Relaxed structures from a DFT study of an O vacancy near the interface of orthorhombic Hf0.5Zr0.5O2(100) on amorphous SiO2

They can include metastable forms and reference structures, such as a clean host or a free molecule. Learned potentials proposed many of the starting structures, and made any amorphous part.

A reaction's end (HHf25O173Si37Zr25, net moment 1 μB), relaxed in r2SCAN:
261
Lattice="11.3069 0 0 0.0483 11.343 0 0 0 25.8547" pbc="T T T"
O 11.177 10.277 0.033
O 6.734 1.055 0.121
O 9.307 1.863 0.245
O 2.872 6 0.195
O 4.936 7.642 0.228
O 7.256 8.839 0.239
O 0.328 6.776 0.324
O 4.896 4.127 0.375
O 2.442 10.912 0.374
Zr 9.101 4.115 0.923
Hf 1.08 4.964 0.932
Zr 2.417 1.846 0.957
Hf 3.55 9.284 1.045
Zr 11.284 8.611 1.189
Hf 5.916 2.774 1.327
Zr 4.647 5.826 1.312
Zr 6.826 10.694 1.262
Hf 10.457 0.619 1.433
Hf 8.226 7.405 1.393
O 8.791 10.744 1.73
O 4.252 1.608 1.769
O 10.904 3.679 1.809
O 6.595 6.209 1.847
O 1.851 8.453 1.873
O 7.68 3.329 2.399
O 2.02 3.428 2.425
O 5.305 10.1 2.392
O 0.929 1.104 2.462
O 8.893 5.615 2.569
O 9.901 7.938 2.555
O 6.484 1.032 2.723
O 3.211 5.602 2.686
O 4.148 7.934 2.656
O 11.03 10.247 2.686
O 0.694 6.129 2.931
O 5.281 4.046 2.976
O 7.472 8.692 2.951
O 3 10.748 3.04
O 9.774 1.629 3.1
Zr 4.593 0.528 3.614
Zr 0.253 2.871 3.614
Zr 7.053 5.133 3.642
Zr 2.411 7.344 3.621
Zr 9.257 9.716 3.721
Hf 7.939 1.828 4.01
Hf 3.424 4.095 4.026
Hf 10.298 6.315 4.008
Hf 5.638 8.611 3.957
Hf 1.247 10.903 3.987
O 3.482 2.004 4.453
O 10.316 4.253 4.5
O 5.811 6.55 4.452
O 1.23 8.813 4.494
O 8.075 11.119 4.516
O 0.492 1.308 5.04
O 7.285 3.574 5.044
O 5.049 10.36 5.028
O 2.739 5.838 5.134
O 9.559 8.113 5.052
O 1.669 3.58 5.226
O 8.458 5.851 5.21
O 6.163 1.317 5.322
O 3.933 8.108 5.262
O 10.702 10.406 5.278
O 4.679 4.277 5.707
O 0.168 6.543 5.714
O 6.949 8.836 5.665
O 2.451 11.106 5.731
O 9.152 2.033 5.753
Zr 2.289 1.83 6.294
Zr 9.096 4.106 6.295
Zr 4.558 6.375 6.286
Zr 0.063 8.658 6.277
Zr 6.837 10.915 6.291
Hf 10.356 0.66 6.621
Hf 8.113 7.454 6.586
Hf 3.636 9.708 6.618
Hf 5.848 2.899 6.66
Hf 1.356 5.165 6.662
O 10.942 3.994 7.149
O 6.415 6.263 7.098
O 1.917 8.576 7.122
O 4.117 1.768 7.19
O 8.669 10.863 7.164
O 0.814 1.167 7.631
O 9.877 7.991 7.643
O 7.611 3.463 7.709
O 3.138 5.689 7.704
O 5.383 10.27 7.661
O 8.764 5.727 7.834
O 11.028 10.256 7.848
O 1.98 3.427 7.941
O 4.266 8.016 7.873
O 6.506 1.193 7.972
O 0.74 6.303 8.34
O 7.498 8.598 8.323
O 9.752 1.779 8.424
O 5.222 3.978 8.417
O 3.038 10.845 8.396
Zr 6.923 5.26 8.908
Zr 2.49 7.482 8.889
Zr 9.197 9.786 8.9
Zr 4.718 0.685 8.98
Zr 0.157 2.932 8.96
Hf 10.193 6.474 9.176
Hf 1.195 10.89 9.18
Hf 7.914 1.96 9.344
Hf 5.69 8.748 9.296
Hf 3.409 4.08 9.359
O 5.681 6.651 9.684
O 1.195 8.828 9.652
O 10.262 4.403 9.77
O 8.22 11.302 9.945
O 3.489 1.993 10.037
O 0.584 1.276 10.178
O 9.592 8.209 10.246
O 2.728 5.879 10.26
O 5.147 10.506 10.256
O 7.276 3.745 10.392
O 8.393 6.034 10.404
O 10.681 10.447 10.396
O 6.162 1.504 10.622
O 1.6 3.609 10.621
O 3.88 8.263 10.567
O 4.653 4.348 11.047
O 11.316 6.617 10.993
O 7.008 8.98 10.955
O 9.127 2.242 11.142
O 2.194 10.88 11.175
Zr 9.014 4.331 11.477
Zr 4.455 6.462 11.461
Zr 0.13 8.729 11.454
Zr 2.117 1.624 11.584
Hf 10.005 0.483 11.727
Zr 6.737 11.001 11.675
Hf 1.239 5.338 11.827
Hf 8.24 7.609 11.858
Hf 5.884 3.077 12.089
O 6.39 6.429 12.166
O 10.889 4.094 12.348
O 1.819 8.258 12.311
Hf 3.323 9.562 12.355
O 8.462 11.146 12.598
O 0.158 1.602 12.726
O 3.018 5.827 12.847
O 9.907 8.225 12.906
O 3.43 0.964 13.003
O 8.778 5.84 13.014
O 10.993 10.376 13.002
O 6.064 1.296 13.124
O 5.169 10.404 13.094
O 7.427 3.844 13.21
O 4.616 7.785 13.206
O 1.856 3.294 13.284
Si 0.158 3.061 13.48
O 4.5 3.409 13.556
Si 6.109 7.285 13.588
O 7.3 8.33 13.558
Si 4.789 0.518 13.785
O 0.797 5.847 13.786
Si 7.795 5.172 14.145
Si 10.375 9.297 14.06
Si 2.282 6.102 14.332
O 2.718 9.856 14.253
Si 3.139 3.491 14.38
O 6.487 6.057 14.628
O 0.336 8.705 14.858
H 0.374 2.216 15.004
O 2.877 4.86 15.189
O 2.568 7.404 15.21
Si 1.906 8.882 15.237
O 9.254 9.585 15.196
O 4.788 0.663 15.414
O 2.883 2.335 15.492
O 8.659 4.915 15.489
O 0.388 0.056 16.104
Si 11.289 1.591 16.274
O 9.674 1.685 16.425
Si 4.133 1.819 16.373
O 9.534 7.253 16.406
O 5.103 3.126 16.552
Si 9.236 8.837 16.648
Si 9.435 5.67 16.706
O 1.825 9.368 16.809
O 10.828 4.864 16.965
O 7.556 2.962 17.288
Si 0.574 10.277 17.278
O 0.682 2.535 17.386
O 7.803 9.042 17.423
O 10.47 9.486 17.504
Si 8.811 2.091 17.747
Si 6.115 3.5 17.757
O 3.7 1.375 17.878
Si 11.143 3.731 18.101
O 8.729 5.502 18.142
O 6.197 5.071 18.167
O 8.298 0.771 18.513
O 0.854 11.192 18.586
O 9.803 2.99 18.669
Si 7.108 8.843 18.901
Si 7.422 5.742 19.033
O 5.641 2.65 19.052
O 5.495 8.977 19.181
Si 4.295 1.798 19.345
O 0.668 4.324 19.32
O 7.373 7.316 19.326
O 1.294 6.873 19.709
Si 8.48 0.024 19.936
O 7.805 9.927 19.883
O 4.707 0.465 20.134
Si 0.317 10.884 20.08
O 0.539 9.31 20.221
O 10.076 11.189 20.25
O 3.351 2.629 20.386
Si 1.175 5.402 20.378
O 3.106 8.707 20.396
O 7.542 5.009 20.461
Si 1.591 8.183 20.621
Si 4.713 8.74 20.604
O 2.643 5.051 20.919
O 7.908 0.959 21.105
O 1.035 0.435 21.157
O 5.112 4.365 21.165
Si 3.611 3.881 21.42
O 5.188 7.385 21.356
Si 4.708 0.103 21.718
Si 6.604 4.594 21.709
O 0.2 5.475 21.675
O 5.1 9.879 21.694
O 1.195 7.847 22.156
O 7.197 3.23 22.307
O 3.294 0.361 22.397
Si 7.244 1.63 22.391
O 5.771 0.993 22.544
Si 1.73 0.639 22.584
O 6.508 5.74 22.851
Si 0.49 6.554 22.859
Si 5.462 6.98 22.905
O 3.439 3.646 23.021
O 1.446 2.129 23.149
O 8.117 1.345 23.735
O 4.084 6.633 23.663
O 10.426 6.766 23.678
O 6.162 8.189 23.747
O 1.231 10.916 23.683
O 1.619 6.109 23.911
Si 2.555 2.848 24.133
Si 2.826 6.906 24.68
O 3.339 1.729 24.976
O 2.649 8.444 25.148
Si 7.936 1.879 25.236
Si 5.872 8.665 25.248
Si 10.189 6.446 25.268
Si 1.134 11.101 25.27
O 1.892 3.583 25.476
O 10.681 4.792 25.505
O 7.449 3.387 25.59
O 5.195 10.091 25.616
O 0.597 1.231 25.783
O 8.637 5.902 25.805
O 9.68 7.993 25.847

A reaction's end (HHf25O173Si37Zr25, net moment 1 μB), relaxed in r2SCAN:
261
Lattice="11.3069 0 0 0.0483 11.343 0 0 0 25.8547" pbc="T T T"
O 11.193 10.259 0.021
O 6.743 1.048 0.117
O 2.869 6 0.112
O 9.309 1.851 0.247
O 4.936 7.655 0.231
O 0.353 6.769 0.28
O 7.261 8.835 0.268
O 4.884 4.11 0.389
O 2.447 10.92 0.37
Zr 9.112 4.097 0.931
Zr 2.418 1.831 0.953
Hf 1.096 4.97 0.95
Hf 3.549 9.298 1.07
Zr 11.291 8.588 1.173
Hf 5.915 2.761 1.334
Zr 4.631 5.833 1.277
Zr 6.831 10.698 1.272
Hf 10.461 0.596 1.429
Hf 8.228 7.377 1.39
O 8.795 10.724 1.735
O 4.254 1.58 1.771
O 10.915 3.67 1.819
O 6.585 6.181 1.844
O 1.856 8.428 1.873
O 7.681 3.305 2.41
O 2.021 3.391 2.449
O 5.321 10.072 2.41
O 0.929 1.073 2.462
O 9.909 7.911 2.544
O 3.182 5.567 2.635
O 8.888 5.592 2.58
O 6.483 1.014 2.731
O 4.153 7.902 2.665
O 11.033 10.219 2.681
O 0.687 6.112 2.924
O 5.279 4.013 2.995
O 7.485 8.643 2.975
O 3.005 10.71 3.027
O 9.777 1.608 3.1
Zr 4.595 0.498 3.622
Zr 0.254 2.838 3.62
Zr 7.048 5.101 3.644
Zr 2.415 7.315 3.623
Zr 9.263 9.679 3.721
Hf 7.943 1.8 4.02
Hf 3.424 4.065 4.016
Hf 10.295 6.285 4.016
Hf 5.647 8.577 3.966
Hf 1.248 10.87 3.986
O 3.483 1.973 4.457
O 10.325 4.224 4.52
O 5.813 6.513 4.468
O 1.237 8.78 4.498
O 8.079 11.085 4.519
O 0.495 1.27 5.043
O 5.055 10.325 5.036
O 7.288 3.542 5.058
O 2.748 5.797 5.118
O 9.565 8.075 5.054
O 1.671 3.542 5.248
O 8.463 5.813 5.229
O 6.17 1.285 5.336
O 3.937 8.069 5.272
O 10.706 10.37 5.278
O 4.676 4.236 5.721
O 0.181 6.505 5.719
O 6.954 8.796 5.682
O 2.462 11.068 5.726
O 9.157 1.999 5.764
Zr 2.295 1.787 6.301
Zr 9.094 4.068 6.311
Zr 4.565 6.331 6.294
Zr 0.065 8.616 6.283
Zr 6.839 10.878 6.299
Hf 10.358 0.618 6.626
Hf 8.113 7.41 6.602
Hf 3.638 9.663 6.626
Hf 5.846 2.865 6.677
Hf 1.352 5.121 6.673
O 6.421 6.213 7.12
O 1.916 8.536 7.138
O 4.122 1.728 7.196
O 10.933 3.966 7.189
O 8.672 10.818 7.173
O 0.816 1.12 7.633
O 9.88 7.94 7.65
O 7.608 3.424 7.738
O 3.132 5.645 7.705
O 5.389 10.225 7.671
O 11.03 10.207 7.845
O 8.772 5.673 7.87
O 4.266 7.968 7.882
O 6.51 1.152 7.993
O 1.971 3.386 7.974
O 7.497 8.547 8.337
O 9.748 1.747 8.438
O 5.22 3.938 8.446
O 0.736 6.255 8.362
O 3.044 10.802 8.394
Zr 6.927 5.214 8.945
Zr 2.493 7.416 8.905
Zr 9.199 9.73 8.901
Zr 4.724 0.637 8.991
Zr 0.159 2.873 8.984
Hf 10.197 6.408 9.209
Hf 1.202 10.826 9.179
Hf 5.686 8.699 9.307
Hf 7.911 1.923 9.373
Hf 3.407 4.03 9.383
O 5.676 6.602 9.705
O 1.199 8.764 9.67
O 10.318 4.346 9.885
O 3.488 1.959 10.01
O 8.245 11.27 9.957
O 0.577 1.204 10.174
O 9.596 8.141 10.244
O 2.697 5.809 10.288
O 5.142 10.458 10.274
O 8.401 5.965 10.433
O 10.687 10.372 10.378
O 7.292 3.704 10.459
O 3.872 8.2 10.57
O 6.166 1.461 10.656
O 1.573 3.529 10.7
O 7.014 8.953 10.951
O 4.64 4.294 11.078
O 11.289 6.521 11.073
O 9.155 2.205 11.163
O 2.249 10.85 11.159
Zr 4.418 6.4 11.483
Zr 0.122 8.657 11.467
Zr 2.145 1.572 11.578
Zr 9.048 4.267 11.554
Hf 10.028 0.431 11.687
Zr 6.74 10.967 11.7
Hf 8.22 7.56 11.849
Hf 1.178 5.225 11.949
Hf 5.905 3.065 12.148
O 6.358 6.385 12.181
O 1.813 8.24 12.327
Hf 3.337 9.514 12.34
O 8.477 11.128 12.588
O 0.258 1.478 12.717
O 10.802 3.933 12.728
O 2.951 5.835 12.878
O 9.865 8.204 12.897
O 10.99 10.333 12.943
O 3.474 1.043 13.006
O 8.765 5.832 13.024
O 5.149 10.409 13.113
O 6.086 1.287 13.172
O 4.59 7.754 13.222
O 7.453 3.824 13.287
O 1.867 3.304 13.368
O 7.269 8.312 13.538
O 4.544 3.492 13.609
Si 6.089 7.258 13.593
Si 0.259 2.813 13.65
Si 4.79 0.524 13.813
O 0.761 5.879 13.858
Si 10.309 9.314 14.017
Si 7.808 5.184 14.187
O 2.667 9.905 14.192
Si 3.178 3.574 14.426
Si 2.243 6.18 14.384
O 6.481 6.052 14.651
O 0.257 8.757 14.854
O 9.155 9.684 15.086
O 2.9 4.952 15.226
Si 1.822 9.002 15.219
O 2.484 7.51 15.253
O 4.763 0.675 15.443
O 2.922 2.403 15.514
O 8.704 5.04 15.526
H 7.438 0.438 15.623
O 0.321 0.425 15.897
Si 11.179 1.986 15.861
O 9.594 1.98 16.253
Si 4.151 1.86 16.401
O 9.447 7.462 16.453
O 5.148 3.147 16.579
Si 9.149 9.056 16.594
Si 9.417 5.876 16.736
O 1.704 9.693 16.706
O 0.667 2.883 16.961
O 10.874 5.22 17.004
Si 0.461 10.663 17.108
O 10.37 9.835 17.348
O 7.574 3.091 17.411
O 7.714 9.246 17.369
Si 8.898 2.255 17.7
Si 6.107 3.58 17.812
O 3.688 1.442 17.903
Si 11.242 3.944 17.949
O 8.689 5.61 18.141
O 6.149 5.162 18.197
O 0.641 0.188 18.467
O 8.524 0.896 18.483
O 9.951 3.15 18.552
Si 7.067 8.991 18.86
Si 7.383 5.87 19.025
O 5.617 2.726 19.096
O 0.846 4.381 19.191
O 7.359 7.458 19.248
O 5.461 9.085 19.189
Si 4.278 1.861 19.373
O 1.371 6.933 19.64
O 7.777 10.084 19.82
Si 8.559 0.123 19.906
O 0.718 9.441 19.882
Si 0.351 10.996 19.963
O 4.685 0.511 20.134
Si 1.246 5.461 20.304
O 10.111 11.14 20.326
O 3.342 2.683 20.428
O 7.515 5.164 20.467
Si 1.584 8.272 20.529
O 3.135 8.73 20.511
Si 4.742 8.808 20.638
O 2.687 5.128 20.926
O 1.11 0.443 21.103
O 7.976 1.079 21.058
O 5.131 4.393 21.228
O 5.277 7.454 21.352
Si 3.618 3.939 21.453
O 0.219 5.54 21.567
Si 4.736 0.169 21.721
Si 6.63 4.671 21.724
O 5.152 9.95 21.717
O 0.95 8.004 22.006
O 7.285 3.319 22.286
O 3.33 0.408 22.426
Si 7.295 1.716 22.354
O 5.809 1.098 22.488
Si 1.752 0.653 22.559
Si 0.434 6.643 22.754
O 6.531 5.793 22.888
Si 5.497 7.042 22.908
O 3.407 3.704 23.05
O 1.446 2.136 23.138
O 4.103 6.711 23.637
O 10.394 6.725 23.643
O 8.126 1.388 23.717
O 1.244 10.93 23.66
O 1.625 6.278 23.769
O 6.191 8.244 23.763
Si 2.539 2.861 24.137
Si 2.822 6.964 24.634
O 3.335 1.743 24.974
Si 7.939 1.881 25.231
Si 10.196 6.423 25.244
O 2.658 8.486 25.156
Si 5.879 8.684 25.267
Si 1.143 11.095 25.251
O 1.876 3.582 25.488
O 10.693 4.78 25.515
O 7.448 3.383 25.606
O 5.206 10.108 25.644
O 0.595 1.219 25.779
O 8.645 5.878 25.807
O 9.685 7.966 25.836

A reaction's end (HHf25O173Si37Zr25, net moment 1 μB), relaxed in r2SCAN:
261
Lattice="11.3069 0 0 0.0483 11.343 0 0 0 25.8547" pbc="T T T"
O 11.178 10.257 0.033
O 6.732 1.042 0.12
O 2.866 5.986 0.143
O 4.934 7.639 0.232
O 9.303 1.847 0.251
O 0.343 6.764 0.288
O 7.257 8.832 0.256
O 4.888 4.112 0.378
O 2.441 10.903 0.376
Zr 9.099 4.096 0.929
Hf 1.085 4.959 0.941
Zr 2.409 1.831 0.959
Hf 3.545 9.273 1.044
Zr 11.278 8.585 1.181
Hf 5.91 2.76 1.329
Zr 4.63 5.819 1.295
Zr 6.819 10.688 1.27
Hf 10.452 0.599 1.438
Hf 8.221 7.38 1.388
O 8.784 10.731 1.738
O 4.244 1.594 1.775
O 10.903 3.671 1.819
O 6.582 6.19 1.844
O 1.846 8.435 1.867
O 7.669 3.314 2.405
O 2.012 3.404 2.439
O 5.298 10.085 2.399
O 0.917 1.086 2.471
O 9.891 7.921 2.547
O 8.881 5.598 2.576
O 6.474 1.019 2.728
O 3.179 5.582 2.656
O 4.14 7.915 2.66
O 11.023 10.226 2.689
O 0.676 6.126 2.924
O 5.266 4.032 2.982
O 7.466 8.666 2.961
O 2.989 10.734 3.05
O 9.766 1.616 3.105
Zr 4.58 0.514 3.622
Zr 0.242 2.853 3.622
Zr 7.039 5.117 3.644
Zr 2.402 7.331 3.622
Zr 9.246 9.697 3.722
Hf 7.93 1.812 4.019
Hf 3.413 4.081 4.023
Hf 10.285 6.3 4.013
Hf 5.631 8.596 3.962
Hf 1.234 10.886 3.995
O 3.472 1.99 4.465
O 10.311 4.239 4.513
O 5.8 6.533 4.459
O 1.222 8.797 4.499
O 8.064 11.101 4.52
O 5.039 10.345 5.035
O 0.481 1.292 5.056
O 7.275 3.558 5.051
O 2.731 5.82 5.125
O 9.551 8.094 5.053
O 1.659 3.564 5.242
O 8.448 5.834 5.221
O 6.153 1.303 5.332
O 3.923 8.092 5.27
O 10.692 10.39 5.287
O 4.666 4.261 5.715
O 0.162 6.526 5.718
O 6.939 8.819 5.674
O 2.438 11.092 5.743
O 9.143 2.016 5.765
Zr 2.276 1.814 6.307
Zr 9.084 4.089 6.305
Zr 4.547 6.356 6.293
Zr 0.051 8.641 6.285
Zr 6.824 10.899 6.299
Hf 10.347 0.643 6.635
Hf 8.099 7.436 6.595
Hf 3.622 9.69 6.628
Hf 5.834 2.885 6.672
Hf 1.342 5.148 6.672
O 6.403 6.244 7.111
O 1.904 8.555 7.13
O 4.101 1.756 7.204
O 10.927 3.981 7.17
O 8.66 10.848 7.17
O 9.863 7.975 7.647
O 0.804 1.154 7.662
O 7.597 3.448 7.723
O 3.122 5.673 7.708
O 5.368 10.256 7.668
O 8.753 5.708 7.851
O 4.252 7.999 7.883
O 11.02 10.242 7.861
O 6.489 1.18 7.983
O 1.961 3.415 7.969
O 7.484 8.581 8.331
O 9.739 1.766 8.441
O 5.207 3.96 8.435
O 0.724 6.291 8.351
O 3.02 10.827 8.411
Zr 6.912 5.242 8.928
Zr 2.477 7.463 8.901
Zr 9.181 9.773 8.909
Zr 4.702 0.668 8.992
Zr 0.143 2.911 8.983
Hf 10.179 6.456 9.188
Hf 1.18 10.882 9.206
Hf 5.677 8.73 9.305
Hf 7.896 1.945 9.359
Hf 3.395 4.061 9.38
O 5.668 6.633 9.697
O 1.187 8.818 9.666
O 10.271 4.387 9.807
O 8.189 11.286 9.939
O 3.464 1.97 10.054
O 0.546 1.263 10.237
O 9.581 8.19 10.249
O 2.704 5.857 10.275
O 5.137 10.489 10.263
O 7.272 3.732 10.421
O 8.387 6.011 10.421
O 10.66 10.432 10.405
O 6.144 1.494 10.636
O 3.865 8.242 10.577
O 1.596 3.582 10.673
O 11.29 6.588 11.02
O 6.996 8.966 10.961
O 4.641 4.33 11.062
O 9.116 2.226 11.157
O 2.193 10.881 11.199
Zr 9.026 4.309 11.508
Zr 4.43 6.441 11.475
Zr 0.11 8.709 11.461
Zr 2.111 1.619 11.616
Hf 10.013 0.48 11.748
Zr 6.726 10.99 11.681
Hf 1.202 5.31 11.874
Hf 8.221 7.592 11.863
Hf 5.887 3.076 12.115
O 6.367 6.412 12.178
O 1.799 8.243 12.32
O 10.876 4.032 12.436
Hf 3.307 9.537 12.368
O 8.458 11.134 12.591
O 0.112 1.588 12.844
O 2.989 5.825 12.868
O 9.882 8.219 12.909
O 3.431 1.003 13.03
O 8.767 5.836 13.029
O 10.995 10.356 12.989
O 6.061 1.292 13.141
O 5.144 10.407 13.095
O 7.433 3.834 13.249
O 4.594 7.774 13.219
O 1.837 3.294 13.378
Si 0.18 3.032 13.602
O 4.508 3.447 13.577
Si 6.089 7.274 13.597
O 7.277 8.321 13.559
Si 4.783 0.517 13.8
O 0.779 5.861 13.818
Si 10.348 9.3 14.053
Si 7.789 5.177 14.171
O 2.686 9.863 14.25
Si 3.16 3.523 14.423
Si 2.264 6.128 14.362
O 6.471 6.054 14.641
H 10.807 3.639 14.773
O 0.296 8.713 14.871
O 2.886 4.897 15.221
O 2.528 7.437 15.243
O 9.207 9.626 15.153
Si 1.862 8.919 15.258
O 4.797 0.645 15.431
O 2.934 2.355 15.519
O 8.654 4.964 15.523
O 0.399 0.15 15.983
Si 11.283 1.702 15.975
O 9.674 1.742 16.293
Si 4.172 1.814 16.395
O 9.476 7.335 16.437
O 5.169 3.099 16.575
Si 9.187 8.926 16.628
Si 9.431 5.75 16.727
O 1.764 9.471 16.807
O 10.868 5.023 16.945
O 0.708 2.686 17.049
Si 0.517 10.426 17.218
O 7.611 2.947 17.347
O 7.752 9.129 17.397
O 10.415 9.626 17.447
Si 8.917 2.096 17.692
Si 6.166 3.479 17.794
O 3.722 1.38 17.897
Si 11.239 3.795 17.956
O 6.228 5.055 18.19
O 8.756 5.511 18.167
O 0.677 0.035 18.522
O 8.496 0.765 18.498
O 9.945 3.007 18.557
Si 7.097 8.884 18.884
Si 7.44 5.767 19.042
O 5.674 2.631 19.084
O 0.801 4.301 19.202
O 5.489 8.991 19.193
O 7.389 7.351 19.272
Si 4.318 1.791 19.367
O 1.336 6.854 19.648
Si 8.549 0.026 19.937
O 7.798 9.969 19.861
O 0.683 9.35 19.982
Si 0.346 10.911 20.028
O 4.702 0.442 20.142
Si 1.22 5.379 20.311
O 3.38 2.624 20.41
O 10.106 11.088 20.365
O 7.555 5.07 20.489
Si 1.596 8.177 20.548
O 3.142 8.639 20.461
Si 4.745 8.725 20.63
O 2.673 5.051 20.909
O 1.104 0.4 21.13
O 7.955 0.997 21.071
O 5.137 4.363 21.194
Si 3.632 3.885 21.434
O 5.274 7.378 21.36
O 0.217 5.458 21.594
Si 4.731 0.094 21.728
Si 6.63 4.605 21.729
O 5.123 9.87 21.716
O 1.032 7.898 22.046
O 7.244 3.239 22.298
O 3.328 0.355 22.432
Si 7.283 1.638 22.37
O 5.809 0.998 22.517
Si 1.756 0.62 22.579
Si 0.454 6.559 22.78
O 6.528 5.726 22.895
Si 5.497 6.978 22.918
O 3.434 3.655 23.034
O 1.459 2.11 23.139
O 4.099 6.655 23.647
O 10.404 6.702 23.645
O 8.13 1.34 23.73
O 1.237 10.906 23.679
O 1.626 6.178 23.813
O 6.191 8.187 23.764
Si 2.552 2.84 24.135
Si 2.821 6.918 24.644
O 3.339 1.726 24.984
O 2.655 8.449 25.14
Si 7.936 1.866 25.233
Si 10.191 6.417 25.248
Si 5.877 8.661 25.258
Si 1.133 11.086 25.267
O 1.879 3.573 25.477
O 10.684 4.772 25.514
O 7.446 3.372 25.594
O 5.198 10.087 25.624
O 0.591 1.214 25.786
O 8.638 5.877 25.805
O 9.68 7.963 25.832
